Relaxed structures from a DFT study of these cases:
- (cyclopentadienyl)tris(dimethylamido)hafnium adsorbed on a full inhibitor layer of trimethoxy(propyl)silane (bound by Si(nPr)(OMe)3 → SiC5H13O2* + CH2O* + ½ H2; 2.0 per nm²) on bare W(110)
- the reaction HfCp(NMe2)3 → C11H22HfN3* + H* (by C-H scission; HfCp(NMe2)3 = (cyclopentadienyl)tris(dimethylamido)hafnium) at a full inhibitor layer of trimethoxy(propyl)silane (bound by Si(nPr)(OMe)3 → SiC5H13O2* + CH2O* + ½ H2; 2.0 per nm²) on bare W(110)
- the reaction [CH2O]* + HfCp(NMe2)3 → NMe2* + [CH2O]Hf(C5H5)(NMe2)2* (HfCp(NMe2)3 = (cyclopentadienyl)tris(dimethylamido)hafnium) at a full inhibitor layer of trimethoxy(propyl)silane (bound by Si(nPr)(OMe)3 → SiC5H13O2* + CH2O* + ½ H2; 2.0 per nm²) on bare W(110)
- the reaction HfCp(NMe2)3 → Hf(C5H5)(NMe2)2* + NMe2* (HfCp(NMe2)3 = (cyclopentadienyl)tris(dimethylamido)hafnium) at a full inhibitor layer of trimethoxy(propyl)silane (bound by Si(nPr)(OMe)3 → SiC5H13O2* + CH2O* + ½ H2; 2.0 per nm²) on bare W(110)
- (cyclopentadienyl)tris(dimethylamido)hafnium adsorbed on a full inhibitor layer of trimethoxy(propyl)silane (bound by Si(nPr)(OMe)3 → SiC5H13O2* + CH2O* + ½ H2; 2.0 per nm²), less one molecule per cell, on bare W(110)
- the reaction HfCp(NMe2)3 → C11H22HfN3* + H* (by C-H scission; HfCp(NMe2)3 = (cyclopentadienyl)tris(dimethylamido)hafnium) at a full inhibitor layer of trimethoxy(propyl)silane (bound by Si(nPr)(OMe)3 → SiC5H13O2* + CH2O* + ½ H2; 2.0 per nm²), less one molecule per cell, on bare W(110)

They can include metastable forms and reference structures, such as a clean host or a free molecule. Learned potentials proposed many of the starting structures, and made any amorphous part.

A slab (C29H68HfN3O9Si3W84, net moment 0.9 μB), relaxed in r2SCAN+rVV10 with the first 42 atoms held:
197
Lattice="12.9382 0 0 -5.9863 11.47 0 0 0 30" pbc="T T F"
W 3.862 0.273 6
W 11.586 0.819 6
W 6.373 1.365 6
W 1.159 1.912 6
W 8.883 2.458 6
W 3.669 3.004 6
W -1.545 3.55 6
W 6.179 4.096 6
W 0.965 4.643 6
W 8.69 5.189 6
W 3.476 5.735 6
W -1.738 6.281 6
W 5.986 6.827 6
W 0.772 7.374 6
W 8.497 7.92 6
W 3.283 8.466 6
W -1.931 9.012 6
W 5.793 9.558 6
W 0.579 10.104 6
W -4.635 10.651 6
W 3.09 11.197 6
W 0 0 8.235
W 7.724 0.546 8.235
W 2.51 1.092 8.235
W 10.235 1.639 8.235
W 5.021 2.185 8.235
W -0.193 2.731 8.235
W 7.531 3.277 8.235
W 2.317 3.823 8.235
W 10.042 4.37 8.235
W 4.828 4.916 8.235
W -0.386 5.462 8.235
W 7.338 6.008 8.235
W 2.124 6.554 8.235
W -3.09 7.101 8.235
W 4.635 7.647 8.235
W -0.579 8.193 8.235
W 7.145 8.739 8.235
W 1.931 9.285 8.235
W -3.283 9.832 8.235
W 4.441 10.378 8.235
W -0.772 10.924 8.235
W 0.95 4.64 10.44
W 0.806 7.383 10.446
W -4.621 10.643 10.415
W 3.87 0.272 10.488
W 11.59 0.812 10.457
W 6.368 1.362 10.487
W 1.153 1.923 10.481
W 8.866 2.465 10.474
W 3.665 2.985 10.473
W -1.554 3.524 10.489
W 6.172 4.104 10.481
W 8.693 5.188 10.49
W 3.482 5.734 10.468
W -1.738 6.277 10.469
W 5.979 6.834 10.463
W 8.5 7.903 10.483
W 3.295 8.494 10.496
W -1.925 9.002 10.471
W 5.788 9.558 10.465
W 0.58 10.108 10.493
W 3.078 11.205 10.499
W 7.708 0.511 12.639
W 10.091 4.418 12.644
W 4.82 4.923 12.59
W -0.375 5.413 12.609
W 2.136 6.541 12.585
W -0.534 8.132 12.6
W 7.187 8.745 12.614
W -3.302 9.826 12.631
W 6.964 11.4 12.568
W 2.452 1.077 12.676
W 10.193 1.621 12.723
W 4.984 2.173 12.703
W -0.219 2.741 12.685
W 7.478 3.279 12.652
W 2.311 3.808 12.719
W 7.352 6.029 12.717
W -3.041 7.166 12.723
W 4.598 7.619 12.687
W 1.94 9.285 12.746
W -0.793 10.927 12.677
W 4.457 10.4 12.791
H 1.384 5.222 13.745
O 11.666 1.889 14.323
C -1.939 8.549 14.344
O -2.059 9.99 14.303
C 11.722 0.46 14.382
O 8.552 6.552 14.415
H -0.103 0.198 14.541
C 7.427 7.385 14.487
H -0.833 8.334 14.604
H 7.702 8.475 14.654
Si 9.168 2.643 14.796
O 2.539 1.072 14.908
Si 2.999 2.751 14.857
O 7.553 3.205 14.882
O 9.973 4.153 14.873
O 4.437 7.627 14.913
Si 3.856 9.25 14.914
O 4.71 2.423 14.979
O 2.14 9.024 15.066
H -2.475 8.143 15.209
H 11.265 0.118 15.306
H 6.256 4.713 15.311
H 6.736 7.072 15.272
H -1.091 4.815 15.418
H 4.435 5.657 15.465
H 4.801 0.429 15.587
H -4.281 10.798 15.563
H 6.299 1.381 15.723
H 2.894 6.489 15.701
H 1.58 10.94 15.653
C 7.099 4.214 15.789
C 3.98 6.6 15.776
H 0.327 9.693 15.753
C 5.218 1.404 15.852
C -2.087 4.68 15.855
C 1.386 9.892 15.915
C 1.979 0.308 15.959
H 7.891 4.943 15.976
H 6.468 9.886 16.02
H -2.479 5.646 16.183
H 0.907 6.871 16.23
H 9.198 0.762 16.287
H 1.09 0.799 16.371
H 1.238 3.097 16.414
H 2.233 4.51 16.386
C 9.469 1.805 16.465
C 2.287 3.421 16.497
H 10.553 1.798 16.634
H -0.915 7.065 16.596
H 6.78 3.74 16.716
H -2.015 3.996 16.704
C 4.403 9.726 16.676
H 2.717 0.175 16.756
H 4.266 6.836 16.807
H 4.972 1.646 16.891
C 0.106 7.016 16.945
C 5.912 9.588 16.916
H 4.097 10.745 16.916
H 1.638 9.71 16.963
H 6.165 8.533 17.069
H -2.516 9.188 17.052
H 8.757 7.394 17.199
H 4.851 3.745 17.408
H 3.86 9.095 17.391
H 7.681 2.052 17.645
C 8.75 2.273 17.732
H 8.817 3.36 17.841
C 2.845 3.083 17.885
H 12.136 0.004 17.951
H 3.036 2.009 17.978
H 2.383 7.791 17.972
C -2.43 9.162 18.147
C 6.389 10.417 18.102
C 4.115 3.861 18.205
N 0.355 7.299 18.246
H 7.469 10.34 18.249
H 3.903 4.93 18.287
C 8.861 7.428 18.295
H -1.396 9.449 18.389
H 2.106 6.174 18.634
C 1.746 7.213 18.649
H -3.091 9.942 18.555
H 2.091 3.309 18.651
H -0.21 4.368 18.664
H 10.079 4.712 18.707
H 8.635 6.437 18.687
N -2.752 7.846 18.687
H 8.095 8.122 18.669
H 9.213 0.516 18.915
C 9.3 1.604 18.987
H 5.897 10.103 19.028
H 10.358 1.843 19.123
H 4.57 3.537 19.144
C -0.793 4.704 19.51
C -2.19 4.891 19.532
Hf -1.145 7.185 19.713
H 1.879 7.613 19.657
H 8.769 1.929 19.885
H -2.163 9.965 20.691
C -0.285 5.099 20.774
C -2.553 5.401 20.804
H 0.754 5.077 21.069
H 9.387 5.658 21.125
N -0.618 8.595 21.101
H -0.647 10.71 21.225
C -1.31 9.842 21.359
C -1.374 5.521 21.575
H 0.963 7.45 21.896
H 1.213 9.197 21.97
C 0.454 8.404 22.054
H -1.689 9.881 22.392
H -1.311 5.891 22.588
H 0.086 8.417 23.092

A slab (C23H53HfN3O6Si2W84), relaxed in r2SCAN+rVV10 with the first 42 atoms held:
172
Lattice="12.9382 0 0 -5.9863 11.47 0 0 0 27.5" pbc="T T F"
W 3.862 0.273 6
W 11.586 0.819 6
W 6.373 1.365 6
W 1.159 1.912 6
W 8.883 2.458 6
W 3.669 3.004 6
W -1.545 3.55 6
W 6.179 4.096 6
W 0.965 4.643 6
W 8.69 5.189 6
W 3.476 5.735 6
W -1.738 6.281 6
W 5.986 6.827 6
W 0.772 7.374 6
W 8.497 7.92 6
W 3.283 8.466 6
W -1.931 9.012 6
W 5.793 9.558 6
W 0.579 10.104 6
W -4.635 10.651 6
W 3.09 11.197 6
W 0 0 8.235
W 7.724 0.546 8.235
W 2.51 1.092 8.235
W 10.235 1.639 8.235
W 5.021 2.185 8.235
W -0.193 2.731 8.235
W 7.531 3.277 8.235
W 2.317 3.823 8.235
W 10.042 4.37 8.235
W 4.828 4.916 8.235
W -0.386 5.462 8.235
W 7.338 6.008 8.235
W 2.124 6.554 8.235
W -3.09 7.101 8.235
W 4.635 7.647 8.235
W -0.579 8.193 8.235
W 7.145 8.739 8.235
W 1.931 9.285 8.235
W -3.283 9.832 8.235
W 4.441 10.378 8.235
W -0.772 10.924 8.235
W 1.177 1.919 10.444
W 6.005 6.821 10.444
W 3.868 0.279 10.493
W 11.584 0.813 10.46
W 6.374 1.348 10.464
W 8.889 2.464 10.474
W 3.682 2.995 10.477
W -1.54 3.54 10.47
W 6.18 4.102 10.486
W 0.968 4.658 10.457
W 8.7 5.205 10.486
W 3.484 5.734 10.485
W -1.747 6.269 10.495
W 0.794 7.353 10.475
W 8.492 7.917 10.479
W 3.262 8.457 10.483
W -1.94 9.008 10.466
W 5.775 9.557 10.452
W 0.565 10.102 10.477
W -4.646 10.663 10.45
W 3.091 11.197 10.483
W 7.707 0.565 12.598
W -0.2 2.719 12.624
W 7.505 3.264 12.583
W 4.589 7.668 12.649
W -0.564 8.145 12.587
W 7.156 8.784 12.616
W 4.458 10.401 12.629
W 6.927 11.451 12.581
W 2.451 1.09 12.675
W 5.039 2.167 12.713
W 2.397 3.824 12.659
W 10.014 4.378 12.682
W 4.842 4.944 12.656
W -0.368 5.387 12.707
W 7.331 6.013 12.72
W -3.11 7.208 12.708
W 1.906 9.309 12.685
W -3.31 9.844 12.651
W -0.793 10.928 12.675
W 10.266 1.649 12.752
W 2.121 6.484 12.766
C -1.989 8.584 14.336
O -2.068 10.029 14.314
O 8.459 6.646 14.443
C 7.327 7.47 14.469
C -1.283 2.464 14.646
C -0.527 3.78 14.628
C -1.546 4.87 14.648
H -0.871 8.354 14.559
H 7.608 8.57 14.629
C 10.212 2.786 14.718
H 9.123 4.759 14.734
Si 3.08 2.776 14.825
Si 3.498 8.009 14.828
O 2.3 9.286 14.833
O 2.579 1.09 14.88
O 4.782 2.402 14.905
C 10.07 4.249 15.001
O 2.366 6.711 15.021
H -1.305 5.836 15.103
H 9.518 2.117 15.23
H 6.624 7.174 15.249
H -2.501 8.179 15.215
H 12.049 1.679 15.282
H 0.324 3.848 15.293
H -4.689 11.046 15.379
H 4.896 0.48 15.693
H 6.394 1.45 15.713
H 0.552 7.456 15.686
H 2.106 11.145 15.685
C 1.753 0.454 15.843
H 5.879 9.548 15.801
H 0.664 10.104 15.76
C 1.755 10.117 15.843
C 5.313 1.478 15.858
H 0.88 5.739 16.031
C 1.322 6.736 15.977
H 0.963 1.13 16.188
H 6.701 4.013 16.296
H 7.662 5.479 16.281
H 4.473 10.411 16.334
H 3.634 5.263 16.368
C 4.311 8.258 16.528
C 2.722 3.325 16.616
C 5.118 9.559 16.589
H 2.361 0.142 16.699
H 1.681 3.655 16.708
H 4.969 7.4 16.72
H 2.065 9.767 16.831
H 5.075 1.824 16.869
C 7.23 4.721 16.949
H 4.689 4.055 17.043
H 1.723 7.003 16.96
H -3.755 8.609 16.978
C 3.666 4.433 17.08
H -1.301 8.216 17.138
Hf 10.061 4.781 17.212
H 2.816 2.459 17.286
H 3.567 8.241 17.337
H 10.568 2.029 17.395
N -2.823 6.788 17.52
H 8.084 7.315 17.467
H 6.491 5.229 17.586
H -0.727 6.623 17.644
H -0.639 1.892 17.719
N 8.268 4.077 17.735
C -3.882 7.762 17.672
C -1.522 7.363 17.798
C 5.774 9.809 17.941
H 6.379 10.721 17.932
H 7.296 2.227 18.026
C 11.357 2.306 18.106
H 6.427 8.977 18.216
N -1.502 3.748 18.27
C 3.372 4.934 18.489
C 7.769 3.036 18.6
H 2.362 5.346 18.558
H -3.906 8.177 18.69
H 5.025 9.912 18.732
H 4.072 5.718 18.791
H -1.442 7.72 18.836
H 0.517 3.764 18.889
H 11.138 1.803 19.059
H 8.581 2.609 19.189
C -0.472 4.11 19.219
H 3.443 4.122 19.218
H 7.013 3.427 19.297
H -0.426 5.192 19.353
H -0.662 3.66 20.204

A slab (C23H53HfN3O6Si2W84), relaxed in r2SCAN+rVV10 with the first 42 atoms held:
172
Lattice="12.9382 0 0 -5.9863 11.47 0 0 0 27.5" pbc="T T F"
W 3.862 0.273 6
W 11.586 0.819 6
W 6.373 1.365 6
W 1.159 1.912 6
W 8.883 2.458 6
W 3.669 3.004 6
W -1.545 3.55 6
W 6.179 4.096 6
W 0.965 4.643 6
W 8.69 5.189 6
W 3.476 5.735 6
W -1.738 6.281 6
W 5.986 6.827 6
W 0.772 7.374 6
W 8.497 7.92 6
W 3.283 8.466 6
W -1.931 9.012 6
W 5.793 9.558 6
W 0.579 10.104 6
W -4.635 10.651 6
W 3.09 11.197 6
W 0 0 8.235
W 7.724 0.546 8.235
W 2.51 1.092 8.235
W 10.235 1.639 8.235
W 5.021 2.185 8.235
W -0.193 2.731 8.235
W 7.531 3.277 8.235
W 2.317 3.823 8.235
W 10.042 4.37 8.235
W 4.828 4.916 8.235
W -0.386 5.462 8.235
W 7.338 6.008 8.235
W 2.124 6.554 8.235
W -3.09 7.101 8.235
W 4.635 7.647 8.235
W -0.579 8.193 8.235
W 7.145 8.739 8.235
W 1.931 9.285 8.235
W -3.283 9.832 8.235
W 4.441 10.378 8.235
W -0.772 10.924 8.235
W 6 6.819 10.438
W 3.871 0.278 10.497
W 11.591 0.825 10.466
W 6.379 1.351 10.476
W 1.172 1.921 10.455
W 8.887 2.454 10.47
W 3.683 2.993 10.479
W -1.54 3.526 10.472
W 6.182 4.095 10.502
W 0.954 4.657 10.473
W 8.683 5.209 10.451
W 3.481 5.724 10.486
W -1.744 6.281 10.473
W 0.794 7.359 10.467
W 8.488 7.92 10.48
W 3.259 8.453 10.476
W -1.938 9.009 10.473
W 5.774 9.558 10.459
W 0.564 10.1 10.48
W -4.648 10.659 10.452
W 3.095 11.197 10.491
W 10.004 4.385 12.548
W 7.707 0.543 12.608
W 7.546 3.243 12.629
W 4.593 7.647 12.628
W -0.561 8.108 12.609
W 7.166 8.763 12.637
W 4.462 10.373 12.633
W 6.929 11.439 12.58
W 2.446 1.08 12.665
W 5.043 2.176 12.73
W -0.236 2.753 12.691
W 2.367 3.813 12.669
W 4.837 4.939 12.661
W -0.356 5.397 12.681
W 7.333 6.026 12.719
W -3.087 7.187 12.706
W 1.914 9.298 12.677
W -3.32 9.833 12.652
W -0.796 10.925 12.672
W 10.252 1.59 12.831
W 2.112 6.481 12.771
C -1.964 8.596 14.347
O -2.046 10.04 14.292
O 8.521 6.562 14.424
C 7.391 7.387 14.494
C 9.544 3.392 14.597
H -0.849 8.374 14.581
C -1.216 2.417 14.714
C -1.003 3.939 14.652
C 10.541 4.531 14.674
H 7.669 8.481 14.658
Si 3.02 2.764 14.836
Si 3.524 7.953 14.816
O 2.439 9.32 14.827
O 2.522 1.086 14.87
C 10.258 2.108 14.926
O 4.731 2.382 14.899
H 8.518 3.519 14.961
O 2.315 6.725 14.989
H -2.621 5.502 15.107
H -2.478 8.224 15.237
H -0.501 1.83 15.282
H 6.703 7.069 15.278
H 0.788 0.084 15.381
H -0.27 4.336 15.362
H 4.9 0.472 15.706
H 9.901 1.428 15.7
H 6.365 1.492 15.74
H 5.828 9.408 15.69
H 2.207 11.167 15.693
C 1.779 0.312 15.796
H 0.603 7.6 15.784
H 0.813 10.072 15.843
C 5.28 1.485 15.867
C 1.904 10.128 15.868
H 0.745 5.84 15.963
C 1.299 6.777 15.978
H -3.684 10.838 15.964
H 8.049 5.324 16.339
H 3.545 5.289 16.355
H 6.775 4.122 16.489
C 4.383 8.019 16.503
C 2.692 3.335 16.617
H 4.96 7.087 16.567
C 5.321 9.219 16.645
H 1.668 0.853 16.737
H 1.649 3.67 16.704
H 2.28 9.788 16.837
H 4.726 10.119 16.832
H 11.902 0.654 16.889
H 5.015 1.829 16.871
Hf 10.47 3.707 16.907
H 4.678 4.102 16.932
C 3.647 4.45 17.046
C 7.586 4.624 17.042
H -3.294 6.655 17.001
H 1.762 6.906 16.959
H 2.793 2.486 17.308
H 3.679 7.985 17.346
H -1.809 7.53 17.393
N 8.549 3.671 17.561
H 6.967 8.152 17.555
N -1.716 5.443 17.712
C -2.452 6.69 17.7
C 6.36 9.042 17.746
H 7.122 5.214 17.848
H 7.039 9.897 17.807
C 11.884 0.969 17.933
H 7.078 2.249 18.078
N 11.316 2.283 18.077
H -0.025 0.927 18.322
H 0.066 6.397 18.318
H 11.304 0.223 18.497
C 7.937 2.776 18.519
H 0.047 4.64 18.529
C 3.435 4.912 18.482
H 2.422 5.295 18.629
C -0.569 5.54 18.586
H -2.859 6.94 18.693
H 5.889 8.915 18.725
H 4.138 5.704 18.755
H 8.651 2.025 18.859
H 3.575 4.084 19.184
H 7.562 3.32 19.4
C 11.239 2.645 19.487
H 10.733 3.606 19.625
H -0.86 5.684 19.64
H -0.701 2.725 19.94
H 10.675 1.892 20.055

A slab (C12H30O6Si2W84), relaxed in r2SCAN+rVV10 with the first 42 atoms held:
134
Lattice="12.9382 0 0 -5.9863 11.47 0 0 0 27.5" pbc="T T F"
W 3.862 0.273 6
W 11.586 0.819 6
W 6.373 1.365 6
W 1.159 1.912 6
W 8.883 2.458 6
W 3.669 3.004 6
W -1.545 3.55 6
W 6.179 4.096 6
W 0.965 4.643 6
W 8.69 5.189 6
W 3.476 5.735 6
W -1.738 6.281 6
W 5.986 6.827 6
W 0.772 7.374 6
W 8.497 7.92 6
W 3.283 8.466 6
W -1.931 9.012 6
W 5.793 9.558 6
W 0.579 10.104 6
W -4.635 10.651 6
W 3.09 11.197 6
W 0 0 8.235
W 7.724 0.546 8.235
W 2.51 1.092 8.235
W 10.235 1.639 8.235
W 5.021 2.185 8.235
W -0.193 2.731 8.235
W 7.531 3.277 8.235
W 2.317 3.823 8.235
W 10.042 4.37 8.235
W 4.828 4.916 8.235
W -0.386 5.462 8.235
W 7.338 6.008 8.235
W 2.124 6.554 8.235
W -3.09 7.101 8.235
W 4.635 7.647 8.235
W -0.579 8.193 8.235
W 7.145 8.739 8.235
W 1.931 9.285 8.235
W -3.283 9.832 8.235
W 4.441 10.378 8.235
W -0.772 10.924 8.235
W 6.01 6.815 10.447
W 3.865 0.279 10.497
W 11.577 0.817 10.466
W 6.374 1.355 10.471
W 1.156 1.928 10.471
W 8.882 2.452 10.462
W 3.677 2.992 10.479
W -1.549 3.545 10.476
W 6.18 4.101 10.486
W 0.962 4.663 10.453
W 8.706 5.196 10.492
W 3.485 5.73 10.484
W -1.737 6.29 10.466
W 0.803 7.373 10.453
W 8.495 7.911 10.491
W 3.269 8.455 10.476
W -1.94 9.008 10.474
W 5.782 9.554 10.463
W 0.563 10.107 10.474
W -4.647 10.659 10.455
W 3.083 11.185 10.476
W 7.719 0.555 12.611
W 10.23 1.615 12.644
W -0.202 2.724 12.632
W 7.577 3.259 12.614
W 10.072 4.347 12.601
W 4.833 4.929 12.643
W -0.377 5.431 12.603
W 4.595 7.66 12.642
W -0.547 8.135 12.597
W 7.171 8.753 12.645
W 4.462 10.385 12.63
W 6.935 11.467 12.602
W 2.446 1.093 12.705
W 5.041 2.17 12.715
W 2.336 3.825 12.68
W 7.362 5.993 12.744
W 2.125 6.512 12.742
W -3.046 7.163 12.746
W 1.915 9.315 12.684
W -3.322 9.836 12.656
W -0.795 10.931 12.667
O -2.046 10.02 14.289
O 8.554 6.565 14.409
C -1.94 8.574 14.359
C 7.416 7.377 14.503
H -0.825 8.371 14.588
H 7.682 8.477 14.659
Si 3.1 2.793 14.829
Si 3.47 7.95 14.831
O 2.318 9.263 14.823
O 2.561 1.119 14.911
O 4.796 2.375 14.865
O 2.3 6.673 14.959
H 6.752 7.056 15.306
H -2.441 8.194 15.254
H -4.67 11.086 15.516
H 0.588 1.238 15.578
H 6.455 1.498 15.664
H 0.625 5.735 15.663
H 5.74 9.521 15.726
H 2.202 11.1 15.743
H 4.966 0.508 15.757
C 1.505 0.663 15.758
C 5.381 1.515 15.85
H 0.606 7.507 15.834
H 0.708 10.129 15.757
C 1.231 6.612 15.899
C 1.795 10.09 15.858
H 3.707 5.365 16.307
C 4.3 8.119 16.519
C 2.857 3.415 16.599
H 4.954 7.247 16.634
C 5.134 9.4 16.633
H 1.829 3.77 16.724
H 4.474 10.275 16.65
H 1.811 0.756 16.802
H 5.176 1.917 16.845
H 4.875 4.172 16.796
H 2.071 9.685 16.833
H 1.646 6.521 16.906
C 3.851 4.515 16.978
H 2.972 2.565 17.286
H 3.577 8.055 17.344
H 6.749 8.585 17.823
C 6.039 9.416 17.858
H 6.612 10.344 17.92
C 3.719 4.957 18.431
H 2.709 5.316 18.645
H 4.42 5.758 18.674
H 5.461 9.317 18.78
H 3.915 4.123 19.11

A slab (C23H53HfN3O6Si2W84), relaxed in r2SCAN+rVV10 with the first 42 atoms held:
172
Lattice="12.9382 0 0 -5.9863 11.47 0 0 0 27.5" pbc="T T F"
W 3.862 0.273 6
W 11.586 0.819 6
W 6.373 1.365 6
W 1.159 1.912 6
W 8.883 2.458 6
W 3.669 3.004 6
W -1.545 3.55 6
W 6.179 4.096 6
W 0.965 4.643 6
W 8.69 5.189 6
W 3.476 5.735 6
W -1.738 6.281 6
W 5.986 6.827 6
W 0.772 7.374 6
W 8.497 7.92 6
W 3.283 8.466 6
W -1.931 9.012 6
W 5.793 9.558 6
W 0.579 10.104 6
W -4.635 10.651 6
W 3.09 11.197 6
W 0 0 8.235
W 7.724 0.546 8.235
W 2.51 1.092 8.235
W 10.235 1.639 8.235
W 5.021 2.185 8.235
W -0.193 2.731 8.235
W 7.531 3.277 8.235
W 2.317 3.823 8.235
W 10.042 4.37 8.235
W 4.828 4.916 8.235
W -0.386 5.462 8.235
W 7.338 6.008 8.235
W 2.124 6.554 8.235
W -3.09 7.101 8.235
W 4.635 7.647 8.235
W -0.579 8.193 8.235
W 7.145 8.739 8.235
W 1.931 9.285 8.235
W -3.283 9.832 8.235
W 4.441 10.378 8.235
W -0.772 10.924 8.235
W 6.013 6.821 10.441
W 3.868 0.28 10.488
W 11.585 0.833 10.481
W 6.374 1.351 10.466
W 1.167 1.928 10.451
W 8.89 2.459 10.478
W 3.681 2.997 10.475
W -1.553 3.545 10.472
W 6.183 4.105 10.481
W 0.963 4.654 10.466
W 8.702 5.205 10.485
W 3.488 5.732 10.481
W -1.747 6.286 10.478
W 0.798 7.36 10.468
W 8.494 7.919 10.486
W 3.267 8.453 10.476
W -1.938 9.014 10.462
W 5.781 9.561 10.459
W 0.566 10.105 10.473
W -4.65 10.663 10.452
W 3.082 11.178 10.472
W 7.693 0.547 12.619
W 7.508 3.287 12.598
W 10.102 4.387 12.647
W 4.856 4.937 12.65
W 4.615 7.649 12.634
W -0.549 8.161 12.591
W 7.172 8.762 12.643
W -3.313 9.839 12.643
W 4.466 10.368 12.636
W 6.92 11.463 12.59
W 2.444 1.089 12.662
W 5.013 2.168 12.709
W -0.196 2.761 12.711
W 2.4 3.822 12.654
W -0.352 5.464 12.694
W 7.368 6.01 12.736
W -3.08 7.203 12.716
W 1.925 9.315 12.679
W -0.791 10.938 12.671
W 10.192 1.536 12.756
W 2.144 6.509 12.756
H 8.443 1.881 13.746
C -1.963 8.609 14.349
O -2.054 10.049 14.297
C 10.855 2.73 14.36
O 8.553 6.578 14.437
C 7.423 7.408 14.508
H 9.168 4.266 14.603
H -0.843 8.393 14.571
C -0.342 4.276 14.744
C -1.617 5.033 14.727
H 7.699 8.502 14.674
C -0.652 2.825 14.769
Si 3.004 2.762 14.832
Si 3.55 7.992 14.822
O 2.461 9.363 14.815
O 2.49 1.083 14.862
O 4.707 2.37 14.901
C 10.229 4.013 14.851
O 2.333 6.775 15.019
H 0.533 4.656 15.249
H -1.709 5.999 15.211
H -2.469 8.229 15.245
H 0.647 0.258 15.323
H 6.738 7.09 15.296
H -0.228 2.176 15.526
H 0.347 6.945 15.518
H 2.258 11.244 15.612
C 1.661 0.34 15.739
H 4.781 0.439 15.675
H 6.301 1.373 15.693
C 5.222 1.426 15.844
H 5.904 9.45 15.775
H 0.862 10.158 15.838
C 1.954 10.216 15.836
H -3.909 10.805 15.839
C 1.319 6.876 16.007
H 6.634 3.753 16.144
H 7.772 5.084 16.253
H 3.476 5.268 16.388
C 4.382 8.112 16.521
C 2.655 3.289 16.627
H 1.353 5.986 16.639
H 4.985 7.2 16.625
H 1.465 7.756 16.639
H 1.615 0.824 16.719
H 1.598 3.566 16.732
C 5.278 9.344 16.669
H 4.659 10.248 16.682
H 10.269 1.335 16.831
H 2.354 9.918 16.808
H 4.997 1.77 16.857
C 7.257 4.317 16.851
H 4.599 4.1 17.015
H 11.94 0.901 17.15
Hf 10.087 4.015 17.128
C 3.56 4.43 17.085
H 2.801 2.427 17.293
H 3.651 8.07 17.341
H -1.119 7.275 17.378
C 11.05 1.355 17.607
N 8.216 3.479 17.552
H 6.595 4.847 17.554
H -3.58 7.765 17.601
H -0.573 5.615 17.667
H 7.08 1.718 17.852
N -2.648 5.887 17.862
H 6.805 8.42 17.891
C 6.156 9.3 17.913
C -1.293 6.377 17.992
H 6.797 10.184 17.988
N 11.303 2.711 18.062
H 8.305 6.468 18.191
C 9.314 6.877 18.253
H 10.724 0.701 18.43
C 7.63 2.482 18.414
C 3.28 4.89 18.511
H 0.367 2.391 18.646
H 2.25 5.246 18.618
H 3.945 5.704 18.81
H 5.554 9.244 18.824
H 8.41 1.982 18.991
C -0.583 2.776 19.046
H -1.048 6.634 19.033
H 6.925 2.939 19.123
H 3.412 4.068 19.22
H -3.463 7.222 19.284
H -0.417 3.807 19.366
H -0.826 2.181 19.938
